Relaxed structures from a DFT study of an adlayer of CH2CHCH2 on Mo(321)

They can include metastable forms and reference structures, such as a clean host or a free molecule. Learned potentials proposed many of the starting structures, and made any amorphous part.

A slab (C3H5Mo66), relaxed in rev-vdW-DF2 with the first 30 atoms held:
74
Lattice="9.9571 0 0 -1.9914 11.1768 0 0 0 27.5" pbc="T T F"
Mo 0 0 6
Mo 7.966 1.863 6
Mo 5.974 3.726 6
Mo 3.983 5.588 6
Mo 1.991 7.451 6
Mo 0 9.314 6
Mo 2.987 0.532 6.841
Mo 0.996 2.395 6.841
Mo 8.961 4.258 6.841
Mo 6.97 6.121 6.841
Mo 4.978 7.983 6.841
Mo 2.987 9.846 6.841
Mo 5.974 1.065 7.683
Mo 3.983 2.927 7.683
Mo 1.991 4.79 7.683
Mo 0 6.653 7.683
Mo 7.966 8.516 7.683
Mo 5.974 10.379 7.683
Mo 8.961 1.597 8.525
Mo 6.97 3.46 8.525
Mo 4.978 5.322 8.525
Mo 2.987 7.185 8.525
Mo 0.996 9.048 8.525
Mo -0.996 10.911 8.525
Mo 3.983 0.266 9.366
Mo 1.991 2.129 9.366
Mo 0 3.992 9.366
Mo 7.966 5.854 9.366
Mo 5.974 7.717 9.366
Mo 3.983 9.58 9.366
Mo 6.993 0.797 10.218
Mo 5.001 2.66 10.219
Mo 3.003 4.516 10.223
Mo 1.013 6.378 10.217
Mo -0.98 8.251 10.213
Mo 6.991 10.112 10.216
Mo 0.046 1.31 11.07
Mo 8.008 3.172 11.065
Mo 6.007 5.035 11.066
Mo 4.02 6.89 11.067
Mo 2.03 8.755 11.067
Mo 0.038 10.619 11.068
Mo 3.026 1.846 11.911
Mo 1.022 3.717 11.916
Mo -0.991 5.599 11.854
Mo 6.986 7.454 11.874
Mo 5.014 9.297 11.903
Mo 3.021 11.159 11.903
Mo 7.984 0.522 12.768
Mo 5.993 2.382 12.771
Mo 3.995 4.234 12.789
Mo 1.994 6.093 12.783
Mo 0.003 7.95 12.764
Mo 7.976 9.823 12.773
Mo 0.968 1.094 13.483
Mo 8.939 2.961 13.462
Mo 6.988 4.835 13.457
Mo 4.967 6.687 13.472
Mo 2.955 8.539 13.467
Mo 0.961 10.403 13.478
Mo 3.973 1.555 14.232
Mo 5.962 9.018 14.225
Mo 3.958 10.882 14.221
Mo 1.98 3.424 14.283
Mo 0.042 5.309 14.345
Mo 7.998 7.158 14.273
H 1.519 6.826 16.202
C 1.151 4.657 16.263
C 0.752 6.051 16.287
C -0.638 6.446 16.267
H 2.24 4.498 16.415
H -0.797 7.533 16.413
H 0.539 3.941 16.828
H 8.603 5.826 16.822

A slab (C3H5Mo66), relaxed in rev-vdW-DF2 with the first 30 atoms held:
74
Lattice="9.9571 0 0 -1.9914 11.1768 0 0 0 27.5" pbc="T T F"
Mo 0 0 6
Mo 7.966 1.863 6
Mo 5.974 3.726 6
Mo 3.983 5.588 6
Mo 1.991 7.451 6
Mo 0 9.314 6
Mo 2.987 0.532 6.841
Mo 0.996 2.395 6.841
Mo 8.961 4.258 6.841
Mo 6.97 6.121 6.841
Mo 4.978 7.983 6.841
Mo 2.987 9.846 6.841
Mo 5.974 1.065 7.683
Mo 3.983 2.927 7.683
Mo 1.991 4.79 7.683
Mo 0 6.653 7.683
Mo 7.966 8.516 7.683
Mo 5.974 10.379 7.683
Mo 8.961 1.597 8.525
Mo 6.97 3.46 8.525
Mo 4.978 5.322 8.525
Mo 2.987 7.185 8.525
Mo 0.996 9.048 8.525
Mo -0.996 10.911 8.525
Mo 3.983 0.266 9.366
Mo 1.991 2.129 9.366
Mo 0 3.992 9.366
Mo 7.966 5.854 9.366
Mo 5.974 7.717 9.366
Mo 3.983 9.58 9.366
Mo 6.992 0.788 10.22
Mo 4.996 2.655 10.213
Mo 3.009 4.522 10.21
Mo 1.02 6.385 10.217
Mo -0.972 8.25 10.225
Mo 6.991 10.109 10.221
Mo 0.04 1.3 11.078
Mo 8.006 3.167 11.069
Mo 6.013 5.028 11.063
Mo 4.026 6.899 11.062
Mo 2.031 8.764 11.072
Mo 0.025 10.625 11.051
Mo 2.998 1.859 11.882
Mo 1.035 3.709 11.901
Mo -0.961 5.566 11.899
Mo 7.003 7.431 11.904
Mo 5.01 9.308 11.927
Mo 2.998 11.172 11.887
Mo 7.996 0.527 12.792
Mo 6.013 2.362 12.761
Mo 4.013 4.234 12.762
Mo 2.016 6.116 12.769
Mo 0.011 7.972 12.752
Mo 7.987 9.835 12.782
Mo 0.998 1.104 13.481
Mo 8.938 2.96 13.484
Mo 6.941 4.798 13.478
Mo 4.961 6.666 13.482
Mo 2.987 8.489 13.489
Mo 1.015 10.405 13.491
Mo 1.992 3.453 14.241
Mo -0.028 5.299 14.213
Mo 7.941 7.153 14.214
Mo 5.965 9.02 14.235
Mo 3.968 1.699 14.29
Mo 3.879 10.899 14.315
C 2.215 9.557 15.471
H 1.107 9.845 15.534
H 2.292 8.475 15.726
C 4.813 0.665 16.191
H 3.701 0.906 16.253
C 3.071 10.416 16.291
H 5.386 1.326 16.851
H 3.719 9.986 17.058

A slab (C3H5Mo66), relaxed in rev-vdW-DF2 with the first 30 atoms held:
74
Lattice="9.9571 0 0 -1.9914 11.1768 0 0 0 27.5" pbc="T T F"
Mo 0 0 6
Mo 7.966 1.863 6
Mo 5.974 3.726 6
Mo 3.983 5.588 6
Mo 1.991 7.451 6
Mo 0 9.314 6
Mo 2.987 0.532 6.841
Mo 0.996 2.395 6.841
Mo 8.961 4.258 6.841
Mo 6.97 6.121 6.841
Mo 4.978 7.983 6.841
Mo 2.987 9.846 6.841
Mo 5.974 1.065 7.683
Mo 3.983 2.927 7.683
Mo 1.991 4.79 7.683
Mo 0 6.653 7.683
Mo 7.966 8.516 7.683
Mo 5.974 10.379 7.683
Mo 8.961 1.597 8.525
Mo 6.97 3.46 8.525
Mo 4.978 5.322 8.525
Mo 2.987 7.185 8.525
Mo 0.996 9.048 8.525
Mo -0.996 10.911 8.525
Mo 3.983 0.266 9.366
Mo 1.991 2.129 9.366
Mo 0 3.992 9.366
Mo 7.966 5.854 9.366
Mo 5.974 7.717 9.366
Mo 3.983 9.58 9.366
Mo 6.99 0.798 10.216
Mo 5.001 2.66 10.218
Mo 3.01 4.523 10.219
Mo 1.011 6.379 10.223
Mo -0.979 8.241 10.217
Mo 6.986 10.113 10.213
Mo 0.038 1.305 11.068
Mo 8.011 3.172 11.069
Mo 6.016 5.035 11.065
Mo 4.016 6.897 11.066
Mo 2.029 8.753 11.068
Mo 0.038 10.617 11.067
Mo 3.021 1.845 11.903
Mo 1.034 3.709 11.911
Mo -0.969 5.58 11.916
Mo 6.974 7.462 11.854
Mo 4.995 9.316 11.874
Mo 3.022 11.159 11.904
Mo 7.976 0.507 12.773
Mo 5.992 2.384 12.768
Mo 4.001 4.244 12.771
Mo 2.003 6.096 12.79
Mo 0.002 7.954 12.785
Mo 7.968 9.812 12.765
Mo 0.961 1.088 13.478
Mo 8.934 2.955 13.482
Mo 6.947 4.824 13.461
Mo 4.996 6.697 13.456
Mo 2.975 8.549 13.472
Mo 0.963 10.4 13.468
Mo 3.958 1.567 14.221
Mo 1.981 3.417 14.233
Mo 3.97 10.88 14.225
Mo -0.012 5.283 14.284
Mo 8.007 7.17 14.345
Mo 6.006 9.02 14.273
H -0.477 8.655 16.225
C -0.866 6.49 16.269
C -1.252 7.888 16.3
C 7.32 8.297 16.271
H 0.219 6.319 16.433
H 7.169 9.384 16.421
H 8.465 5.775 16.818
H 6.592 7.681 16.815

A slab (C3H5Mo66), relaxed in rev-vdW-DF2 with the first 30 atoms held:
74
Lattice="9.9571 0 0 -1.9914 11.1768 0 0 0 27.5" pbc="T T F"
Mo 0 0 6
Mo 7.966 1.863 6
Mo 5.974 3.726 6
Mo 3.983 5.588 6
Mo 1.991 7.451 6
Mo 0 9.314 6
Mo 2.987 0.532 6.841
Mo 0.996 2.395 6.841
Mo 8.961 4.258 6.841
Mo 6.97 6.121 6.841
Mo 4.978 7.983 6.841
Mo 2.987 9.846 6.841
Mo 5.974 1.065 7.683
Mo 3.983 2.927 7.683
Mo 1.991 4.79 7.683
Mo 0 6.653 7.683
Mo 7.966 8.516 7.683
Mo 5.974 10.379 7.683
Mo 8.961 1.597 8.525
Mo 6.97 3.46 8.525
Mo 4.978 5.322 8.525
Mo 2.987 7.185 8.525
Mo 0.996 9.048 8.525
Mo -0.996 10.911 8.525
Mo 3.983 0.266 9.366
Mo 1.991 2.129 9.366
Mo 0 3.992 9.366
Mo 7.966 5.854 9.366
Mo 5.974 7.717 9.366
Mo 3.983 9.58 9.366
Mo 6.989 0.79 10.21
Mo 4.987 2.661 10.226
Mo 3.009 4.508 10.218
Mo 1.022 6.382 10.22
Mo -0.97 8.242 10.209
Mo 6.989 10.106 10.211
Mo 0.04 1.305 11.066
Mo 8.001 3.171 11.063
Mo 6.007 5.026 11.07
Mo 4.029 6.882 11.076
Mo 2.033 8.755 11.069
Mo 0.043 10.618 11.065
Mo 3.016 1.846 11.92
Mo 1.02 3.707 11.855
Mo -0.953 5.576 11.898
Mo 7.014 7.416 11.911
Mo 5.016 9.299 11.895
Mo 3.02 11.141 11.902
Mo 6.016 2.326 12.746
Mo 7.995 0.519 12.763
Mo 2.005 6.099 12.751
Mo 0.022 7.981 12.776
Mo 8 9.83 12.752
Mo 4.009 4.257 12.871
Mo 0.973 1.074 13.481
Mo 8.95 2.945 13.469
Mo 6.94 4.744 13.501
Mo 4.974 6.734 13.512
Mo 2.957 8.54 13.49
Mo 0.983 10.388 13.494
Mo 4.031 1.555 14.234
Mo -0.05 5.332 14.228
Mo 7.971 7.183 14.218
Mo 5.958 9.048 14.218
Mo 3.962 10.875 14.245
Mo 1.908 3.437 14.27
C 4.986 4.853 14.9
C 3.964 3.813 15.32
H 5.999 4.525 15.324
H 4.75 5.82 15.447
H 4.501 2.917 15.777
C 2.768 4.239 16.085
H 2.704 5.307 16.322
H 2.503 3.584 16.927

A slab (C3H5Mo66), relaxed in rev-vdW-DF2 with the first 30 atoms held:
74
Lattice="9.9571 0 0 -1.9914 11.1768 0 0 0 27.5" pbc="T T F"
Mo 0 0 6
Mo 7.966 1.863 6
Mo 5.974 3.726 6
Mo 3.983 5.588 6
Mo 1.991 7.451 6
Mo 0 9.314 6
Mo 2.987 0.532 6.841
Mo 0.996 2.395 6.841
Mo 8.961 4.258 6.841
Mo 6.97 6.121 6.841
Mo 4.978 7.983 6.841
Mo 2.987 9.846 6.841
Mo 5.974 1.065 7.683
Mo 3.983 2.927 7.683
Mo 1.991 4.79 7.683
Mo 0 6.653 7.683
Mo 7.966 8.516 7.683
Mo 5.974 10.379 7.683
Mo 8.961 1.597 8.525
Mo 6.97 3.46 8.525
Mo 4.978 5.322 8.525
Mo 2.987 7.185 8.525
Mo 0.996 9.048 8.525
Mo -0.996 10.911 8.525
Mo 3.983 0.266 9.366
Mo 1.991 2.129 9.366
Mo 0 3.992 9.366
Mo 7.966 5.854 9.366
Mo 5.974 7.717 9.366
Mo 3.983 9.58 9.366
Mo 6.981 0.802 10.23
Mo 5.006 2.647 10.223
Mo 3.008 4.516 10.224
Mo 1.023 6.38 10.212
Mo -0.977 8.242 10.209
Mo 6.991 10.103 10.212
Mo 6.005 5.017 11.037
Mo 0.036 1.308 11.065
Mo 7.998 3.172 11.075
Mo 4.029 6.891 11.077
Mo 2.036 8.752 11.068
Mo 0.037 10.618 11.066
Mo 3.016 1.845 11.891
Mo 1.033 3.703 11.902
Mo -0.95 5.563 11.9
Mo 7.01 7.421 11.908
Mo 5.015 9.282 11.902
Mo 3.021 11.159 11.914
Mo 8.016 0.475 12.744
Mo 3.998 4.239 12.752
Mo 2.011 6.115 12.78
Mo 0.022 7.966 12.765
Mo 8.001 9.821 12.764
Mo 6.001 2.401 12.873
Mo 0.961 1.081 13.488
Mo 8.939 2.896 13.508
Mo 6.971 4.829 13.534
Mo 4.949 6.685 13.483
Mo 2.968 8.514 13.498
Mo 0.984 10.393 13.478
Mo 3.846 1.575 14.239
Mo 1.962 3.433 14.232
Mo 0.018 5.333 14.21
Mo 7.96 7.186 14.235
Mo 5.942 9.036 14.237
Mo 4.017 10.874 14.222
C 6.985 3.058 15.06
C 5.979 1.918 15.172
H 8.015 2.684 15.378
H 6.504 1.065 15.723
C 6.661 4.367 15.671
H 5.167 2.261 15.875
H 5.634 4.477 16.038
H 7.408 4.746 16.378

A slab (C6H10Mo66), relaxed in rev-vdW-DF2 with the first 30 atoms held:
82
Lattice="9.9571 0 0 -1.9914 11.1768 0 0 0 27.5" pbc="T T F"
Mo 0 0 6
Mo 7.966 1.863 6
Mo 5.974 3.726 6
Mo 3.983 5.588 6
Mo 1.991 7.451 6
Mo 0 9.314 6
Mo 2.987 0.532 6.841
Mo 0.996 2.395 6.841
Mo 8.961 4.258 6.841
Mo 6.97 6.121 6.841
Mo 4.978 7.983 6.841
Mo 2.987 9.846 6.841
Mo 5.974 1.065 7.683
Mo 3.983 2.927 7.683
Mo 1.991 4.79 7.683
Mo 0 6.653 7.683
Mo 7.966 8.516 7.683
Mo 5.974 10.379 7.683
Mo 8.961 1.597 8.525
Mo 6.97 3.46 8.525
Mo 4.978 5.322 8.525
Mo 2.987 7.185 8.525
Mo 0.996 9.048 8.525
Mo -0.996 10.911 8.525
Mo 3.983 0.266 9.366
Mo 1.991 2.129 9.366
Mo 0 3.992 9.366
Mo 7.966 5.854 9.366
Mo 5.974 7.717 9.366
Mo 3.983 9.58 9.366
Mo 6.99 0.798 10.217
Mo 4.996 2.665 10.214
Mo 3.01 4.529 10.212
Mo 1.014 6.386 10.223
Mo -0.977 8.249 10.225
Mo 6.984 10.12 10.216
Mo 0.024 10.626 11.049
Mo 0.037 1.301 11.077
Mo 8.013 3.174 11.068
Mo 6.016 5.036 11.057
Mo 4.021 6.906 11.055
Mo 2.027 8.765 11.069
Mo 4.987 0.005 11.884
Mo 2.992 1.863 11.878
Mo 1.035 3.713 11.901
Mo -0.972 5.579 11.911
Mo 6.971 7.465 11.85
Mo 4.985 9.334 11.895
Mo 7.976 0.52 12.791
Mo 6.003 2.369 12.755
Mo 4.004 4.237 12.759
Mo 2.004 6.108 12.78
Mo -0.008 7.959 12.767
Mo 7.958 9.811 12.775
Mo 0.989 1.105 13.477
Mo 8.937 2.963 13.483
Mo 6.946 4.815 13.457
Mo 5.01 6.685 13.454
Mo 3.005 8.506 13.468
Mo 1.008 10.405 13.484
Mo 3.963 1.701 14.292
Mo 1.994 3.441 14.252
Mo -0.013 5.277 14.276
Mo 8.011 7.158 14.349
Mo 6.013 9.012 14.276
Mo 3.878 10.912 14.314
C 2.237 9.561 15.46
H 1.13 9.861 15.516
H 2.312 8.478 15.713
C 4.808 0.67 16.191
H 3.694 0.899 16.259
C -0.874 6.482 16.274
C -1.275 7.876 16.308
C 7.292 8.277 16.27
H -0.51 8.653 16.257
C 3.083 10.422 16.289
H 0.211 6.317 16.44
H 7.14 9.363 16.43
H 8.462 5.756 16.817
H 6.567 7.655 16.814
H 5.374 1.334 16.855
H 3.719 9.995 17.068

A slab (C6H10Mo66), relaxed in rev-vdW-DF2 with the first 30 atoms held:
82
Lattice="9.9571 0 0 -1.9914 11.1768 0 0 0 27.5" pbc="T T F"
Mo 0 0 6
Mo 7.966 1.863 6
Mo 5.974 3.726 6
Mo 3.983 5.588 6
Mo 1.991 7.451 6
Mo 0 9.314 6
Mo 2.987 0.532 6.841
Mo 0.996 2.395 6.841
Mo 8.961 4.258 6.841
Mo 6.97 6.121 6.841
Mo 4.978 7.983 6.841
Mo 2.987 9.846 6.841
Mo 5.974 1.065 7.683
Mo 3.983 2.927 7.683
Mo 1.991 4.79 7.683
Mo 0 6.653 7.683
Mo 7.966 8.516 7.683
Mo 5.974 10.379 7.683
Mo 8.961 1.597 8.525
Mo 6.97 3.46 8.525
Mo 4.978 5.322 8.525
Mo 2.987 7.185 8.525
Mo 0.996 9.048 8.525
Mo -0.996 10.911 8.525
Mo 3.983 0.266 9.366
Mo 1.991 2.129 9.366
Mo 0 3.992 9.366
Mo 7.966 5.854 9.366
Mo 5.974 7.717 9.366
Mo 3.983 9.58 9.366
Mo 6.988 0.799 10.218
Mo 4.996 2.67 10.216
Mo 3.003 4.527 10.223
Mo 1.014 6.387 10.218
Mo -0.979 8.258 10.216
Mo 6.985 10.115 10.223
Mo 0.044 1.31 11.067
Mo 8.007 3.174 11.065
Mo 6.007 5.036 11.064
Mo 4.027 6.898 11.066
Mo 2.033 8.762 11.064
Mo 0.032 10.625 11.064
Mo 4.979 0.016 11.852
Mo 3.003 1.871 11.875
Mo 1.018 3.722 11.913
Mo -0.995 5.605 11.853
Mo 6.985 7.459 11.875
Mo 5.001 9.311 11.912
Mo 7.964 0.512 12.777
Mo 5.969 2.364 12.763
Mo 3.98 4.228 12.786
Mo 1.99 6.101 12.776
Mo -0.005 7.953 12.763
Mo 7.963 9.816 12.787
Mo 0.989 1.105 13.47
Mo 8.94 2.959 13.452
Mo 6.986 4.836 13.454
Mo 4.972 6.694 13.469
Mo 2.966 8.548 13.451
Mo 1.012 10.425 13.454
Mo 4.024 1.554 14.284
Mo 1.985 3.424 14.282
Mo 0.045 5.308 14.346
Mo 8.007 7.143 14.284
Mo 5.967 9.012 14.282
Mo 4.027 10.895 14.346
H 7.522 1.236 16.177
H 1.551 6.83 16.171
C 6.75 0.467 16.269
C 5.359 0.87 16.262
C 1.168 4.662 16.255
C 0.779 6.061 16.266
C -0.612 6.463 16.26
C 5.146 10.244 16.256
H 5.21 1.96 16.398
H 2.258 4.498 16.4
H -0.761 7.553 16.395
H 6.235 10.079 16.403
H 4.649 0.264 16.84
H 0.559 3.958 16.838
H 8.636 5.859 16.841
H 4.535 9.54 16.836

A slab (C6H10Mo66), relaxed in rev-vdW-DF2 with the first 30 atoms held:
82
Lattice="9.9571 0 0 -1.9914 11.1768 0 0 0 27.5" pbc="T T F"
Mo 0 0 6
Mo 7.966 1.863 6
Mo 5.974 3.726 6
Mo 3.983 5.588 6
Mo 1.991 7.451 6
Mo 0 9.314 6
Mo 2.987 0.532 6.841
Mo 0.996 2.395 6.841
Mo 8.961 4.258 6.841
Mo 6.97 6.121 6.841
Mo 4.978 7.983 6.841
Mo 2.987 9.846 6.841
Mo 5.974 1.065 7.683
Mo 3.983 2.927 7.683
Mo 1.991 4.79 7.683
Mo 0 6.653 7.683
Mo 7.966 8.516 7.683
Mo 5.974 10.379 7.683
Mo 8.961 1.597 8.525
Mo 6.97 3.46 8.525
Mo 4.978 5.322 8.525
Mo 2.987 7.185 8.525
Mo 0.996 9.048 8.525
Mo -0.996 10.911 8.525
Mo 3.983 0.266 9.366
Mo 1.991 2.129 9.366
Mo 0 3.992 9.366
Mo 7.966 5.854 9.366
Mo 5.974 7.717 9.366
Mo 3.983 9.58 9.366
Mo 6.989 0.802 10.216
Mo 5.003 2.665 10.213
Mo 3.009 4.52 10.221
Mo 1.013 6.386 10.222
Mo -0.982 8.254 10.215
Mo 6.99 10.114 10.218
Mo 2.013 8.764 11.045
Mo 0.044 1.31 11.071
Mo 8.007 3.172 11.063
Mo 6.012 5.044 11.057
Mo 4.017 6.899 11.068
Mo 0.036 10.611 11.078
Mo 3.028 1.848 11.901
Mo 1.024 3.718 11.91
Mo 8.954 5.596 11.858
Mo 6.974 7.474 11.897
Mo 4.987 9.32 11.885
Mo 2.991 11.175 11.879
Mo 1.999 6.105 12.746
Mo 7.996 0.498 12.759
Mo 6.001 2.377 12.762
Mo 3.996 4.248 12.779
Mo 0.003 7.933 12.775
Mo 7.978 9.817 12.794
Mo 0.975 1.1 13.481
Mo 8.949 2.961 13.468
Mo 6.983 4.83 13.453
Mo 4.984 6.649 13.471
Mo 2.995 8.541 13.488
Mo 0.987 10.408 13.476
Mo 3.983 1.575 14.252
Mo 1.97 3.419 14.272
Mo -0.01 5.258 14.344
Mo 8 7.146 14.284
Mo 5.856 9.044 14.322
Mo 3.951 11.01 14.292
C 4.201 7.686 15.466
H 3.09 7.969 15.524
H 4.284 6.603 15.715
C 4.783 9.976 16.195
C 1.09 4.593 16.266
C -0.768 6.312 16.286
C 5.047 8.55 16.292
H 3.669 10.207 16.256
C -0.291 4.965 16.506
H 1.864 5.332 16.517
H -0.097 7.146 16.532
H 1.351 3.57 16.604
H 8.148 6.479 16.633
H 8.942 4.185 16.752
H 5.346 10.638 16.863
H 5.683 8.125 17.073

A slab (C6H10Mo66), relaxed in rev-vdW-DF2 with the first 30 atoms held:
82
Lattice="9.9571 0 0 -1.9914 11.1768 0 0 0 27.5" pbc="T T F"
Mo 0 0 6
Mo 7.966 1.863 6
Mo 5.974 3.726 6
Mo 3.983 5.588 6
Mo 1.991 7.451 6
Mo 0 9.314 6
Mo 2.987 0.532 6.841
Mo 0.996 2.395 6.841
Mo 8.961 4.258 6.841
Mo 6.97 6.121 6.841
Mo 4.978 7.983 6.841
Mo 2.987 9.846 6.841
Mo 5.974 1.065 7.683
Mo 3.983 2.927 7.683
Mo 1.991 4.79 7.683
Mo 0 6.653 7.683
Mo 7.966 8.516 7.683
Mo 5.974 10.379 7.683
Mo 8.961 1.597 8.525
Mo 6.97 3.46 8.525
Mo 4.978 5.322 8.525
Mo 2.987 7.185 8.525
Mo 0.996 9.048 8.525
Mo -0.996 10.911 8.525
Mo 3.983 0.266 9.366
Mo 1.991 2.129 9.366
Mo 0 3.992 9.366
Mo 7.966 5.854 9.366
Mo 5.974 7.717 9.366
Mo 3.983 9.58 9.366
Mo 6.994 0.796 10.225
Mo 4.997 2.662 10.216
Mo 3.006 4.521 10.215
Mo 1.014 6.385 10.214
Mo -0.98 8.259 10.217
Mo 6.989 10.121 10.221
Mo 0.043 1.309 11.077
Mo 8.008 3.172 11.069
Mo 6.006 5.035 11.06
Mo 4.023 6.898 11.06
Mo 2.026 8.768 11.068
Mo 0.025 10.626 11.052
Mo 4.987 0.002 11.888
Mo 3.001 1.862 11.883
Mo 1.024 3.726 11.91
Mo 8.954 5.594 11.853
Mo 6.977 7.461 11.87
Mo 5.006 9.313 11.924
Mo -0.006 7.936 12.745
Mo 7.99 0.525 12.797
Mo 6.01 2.366 12.765
Mo 3.994 4.227 12.772
Mo 2.01 6.115 12.762
Mo 7.979 9.817 12.779
Mo 6.966 4.833 13.446
Mo 1.002 1.115 13.477
Mo 8.952 2.985 13.473
Mo 4.965 6.68 13.475
Mo 2.979 8.486 13.48
Mo 1.005 10.396 13.49
Mo 5.966 9.01 14.243
Mo 3.986 1.664 14.292
Mo 1.974 3.45 14.29
Mo -0.027 5.285 14.343
Mo 7.97 7.16 14.273
Mo 3.876 10.884 14.319
C 2.198 9.534 15.47
H 1.093 9.831 15.54
H 2.272 8.448 15.713
C 4.817 0.633 16.204
H 3.708 0.884 16.269
C 1.083 4.616 16.263
C -0.775 6.332 16.286
C 3.067 10.38 16.29
C -0.3 4.983 16.504
H 1.855 5.357 16.514
H -0.096 7.161 16.53
H 1.349 3.594 16.607
H 8.146 6.511 16.637
H 8.934 4.205 16.758
H 5.395 1.284 16.869
H 3.713 9.939 17.053

A slab (C9H15Mo66), relaxed in rev-vdW-DF2 with the first 30 atoms held:
90
Lattice="9.9571 0 0 -1.9914 11.1768 0 0 0 27.5" pbc="T T F"
Mo 0 0 6
Mo 7.966 1.863 6
Mo 5.974 3.726 6
Mo 3.983 5.588 6
Mo 1.991 7.451 6
Mo 0 9.314 6
Mo 2.987 0.532 6.841
Mo 0.996 2.395 6.841
Mo 8.961 4.258 6.841
Mo 6.97 6.121 6.841
Mo 4.978 7.983 6.841
Mo 2.987 9.846 6.841
Mo 5.974 1.065 7.683
Mo 3.983 2.927 7.683
Mo 1.991 4.79 7.683
Mo 0 6.653 7.683
Mo 7.966 8.516 7.683
Mo 5.974 10.379 7.683
Mo 8.961 1.597 8.525
Mo 6.97 3.46 8.525
Mo 4.978 5.322 8.525
Mo 2.987 7.185 8.525
Mo 0.996 9.048 8.525
Mo -0.996 10.911 8.525
Mo 3.983 0.266 9.366
Mo 1.991 2.129 9.366
Mo 0 3.992 9.366
Mo 7.966 5.854 9.366
Mo 5.974 7.717 9.366
Mo 3.983 9.58 9.366
Mo 6.988 0.803 10.217
Mo 4.999 2.667 10.22
Mo 3.005 4.528 10.217
Mo 1.016 6.393 10.22
Mo -0.978 8.254 10.217
Mo 6.991 10.118 10.22
Mo 0.032 1.321 11.041
Mo 6.006 5.046 11.041
Mo 2.023 8.772 11.041
Mo 8.002 3.171 11.072
Mo 4.019 6.897 11.072
Mo 0.036 10.623 11.072
Mo 4.977 0.006 11.892
Mo 2.991 1.865 11.884
Mo 0.994 3.732 11.893
Mo -0.991 5.591 11.885
Mo 6.968 7.457 11.893
Mo 4.983 9.317 11.884
Mo 8 0.511 12.761
Mo 5.986 2.382 12.754
Mo 4.017 4.237 12.761
Mo 2.003 6.108 12.754
Mo 0.034 7.962 12.761
Mo 7.977 9.834 12.754
Mo 1.024 1.075 13.503
Mo 8.985 2.919 13.477
Mo 6.998 4.801 13.503
Mo 5.002 6.645 13.477
Mo 3.016 8.527 13.503
Mo 1.019 10.37 13.477
Mo 3.895 1.587 14.334
Mo 1.993 3.545 14.285
Mo -0.089 5.312 14.335
Mo 7.966 7.271 14.285
Mo 5.886 9.038 14.335
Mo 3.984 10.996 14.285
C 2.233 0.25 15.487
H 1.122 0.529 15.547
C 8.205 3.976 15.488
H 7.094 4.254 15.546
C 4.221 7.702 15.487
H 3.11 7.982 15.546
H 4.301 6.623 15.749
H 0.321 10.347 15.747
H 8.286 2.897 15.75
C 2.815 2.545 16.208
C 8.783 6.272 16.207
C 4.803 9.997 16.207
C 3.079 1.12 16.308
H 1.699 2.771 16.256
C 9.049 4.848 16.309
H 7.666 6.497 16.252
C 5.067 8.573 16.308
H 3.687 10.223 16.254
H 3.371 3.208 16.881
H -0.621 6.937 16.882
H 5.357 10.661 16.882
H 3.715 0.698 17.091
H -0.272 4.429 17.094
H 5.702 8.152 17.093

A slab (C9H15Mo66), relaxed in rev-vdW-DF2 with the first 30 atoms held:
90
Lattice="9.9571 0 0 -1.9914 11.1768 0 0 0 27.5" pbc="T T F"
Mo 0 0 6
Mo 7.966 1.863 6
Mo 5.974 3.726 6
Mo 3.983 5.588 6
Mo 1.991 7.451 6
Mo 0 9.314 6
Mo 2.987 0.532 6.841
Mo 0.996 2.395 6.841
Mo 8.961 4.258 6.841
Mo 6.97 6.121 6.841
Mo 4.978 7.983 6.841
Mo 2.987 9.846 6.841
Mo 5.974 1.065 7.683
Mo 3.983 2.927 7.683
Mo 1.991 4.79 7.683
Mo 0 6.653 7.683
Mo 7.966 8.516 7.683
Mo 5.974 10.379 7.683
Mo 8.961 1.597 8.525
Mo 6.97 3.46 8.525
Mo 4.978 5.322 8.525
Mo 2.987 7.185 8.525
Mo 0.996 9.048 8.525
Mo -0.996 10.911 8.525
Mo 3.983 0.266 9.366
Mo 1.991 2.129 9.366
Mo 0 3.992 9.366
Mo 7.966 5.854 9.366
Mo 5.974 7.717 9.366
Mo 3.983 9.58 9.366
Mo 6.987 0.804 10.216
Mo 4.987 2.673 10.232
Mo 3.014 4.519 10.22
Mo 1.02 6.386 10.221
Mo -0.976 8.251 10.216
Mo 6.98 10.125 10.21
Mo 0.029 10.631 11.046
Mo 0.038 1.304 11.076
Mo 8.011 3.18 11.065
Mo 6.014 5.034 11.063
Mo 4.026 6.895 11.052
Mo 2.028 8.765 11.057
Mo 6.98 7.457 11.848
Mo 2.99 1.86 11.9
Mo 1.027 3.709 11.864
Mo -0.961 5.586 11.902
Mo 4.983 9.339 11.873
Mo 2.992 11.169 11.885
Mo 7.976 0.515 12.783
Mo 6.014 2.314 12.756
Mo 1.99 6.106 12.753
Mo -0.009 7.973 12.754
Mo 7.964 9.818 12.757
Mo 4.014 4.256 12.855
Mo 0.984 1.095 13.488
Mo 8.957 2.953 13.48
Mo 6.964 4.756 13.478
Mo 5.036 6.75 13.465
Mo 2.997 8.502 13.455
Mo 1.014 10.391 13.491
Mo 4.026 1.651 14.314
Mo 1.939 3.452 14.294
Mo -0.057 5.312 14.28
Mo 8.036 7.204 14.34
Mo 6.026 9.021 14.283
Mo 3.895 10.879 14.331
C 5.02 4.933 14.884
C 3.979 3.921 15.317
H 6.024 4.587 15.316
H 4.8 5.916 15.412
C 2.233 9.496 15.45
H 1.132 9.808 15.526
H 2.293 8.405 15.675
H 4.521 3.048 15.79
C 2.78 4.35 16.083
C 4.821 0.573 16.242
H 3.709 0.79 16.307
H 2.713 5.427 16.285
C -0.827 6.537 16.275
C -1.286 7.92 16.298
C 7.265 8.273 16.272
H -0.551 8.727 16.267
C 3.102 10.322 16.29
H 0.259 6.433 16.459
H 7.079 9.352 16.454
H 8.544 5.8 16.843
H 6.566 7.626 16.821
H 5.386 1.202 16.941
H 2.552 3.729 16.961
H 3.722 9.869 17.068
